Relaxed structures: MgI2 on MoSeS

In the stack, the two sheets are strained by up to about 3% to share a cell.

The stack (I8Mg4Mo7S7Se7), relaxed in r2SCAN+rVV10:
33
Lattice="8.4432 0 0 -4.2216 7.312 0 0 0 24.1118" pbc="T T F"
Se 3.619 0.699 6.983
Se 0.602 1.741 6.984
Se 6.027 2.787 6.983
Se 3.013 3.828 6.985
Se -0.001 4.874 6.978
Se -3.018 5.92 6.982
Se 2.411 6.964 6.984
Mo 8.441 0.001 8.696
Mo 5.428 1.045 8.696
Mo 2.411 2.088 8.698
Mo -0.607 3.132 8.69
Mo 4.822 4.181 8.696
Mo 1.809 5.222 8.692
Mo -1.207 6.27 8.687
S 3.623 0.694 10.232
S 0.598 1.741 10.237
S 6.027 2.791 10.234
S 3.012 3.828 10.24
S -0.005 4.873 10.212
S -3.012 5.925 10.229
S 2.412 6.96 10.236
I 2.417 1.391 13.784
I 6.644 1.388 13.782
I 0.315 5.049 13.805
I 4.526 5.038 13.786
Mg 0.319 0.169 15.431
Mg 4.541 0.169 15.432
Mg -1.793 3.824 15.432
Mg 2.431 3.824 15.433
I 0.309 2.607 17.092
I 4.531 2.606 17.091
I -1.802 6.263 17.091
I 2.422 6.264 17.093
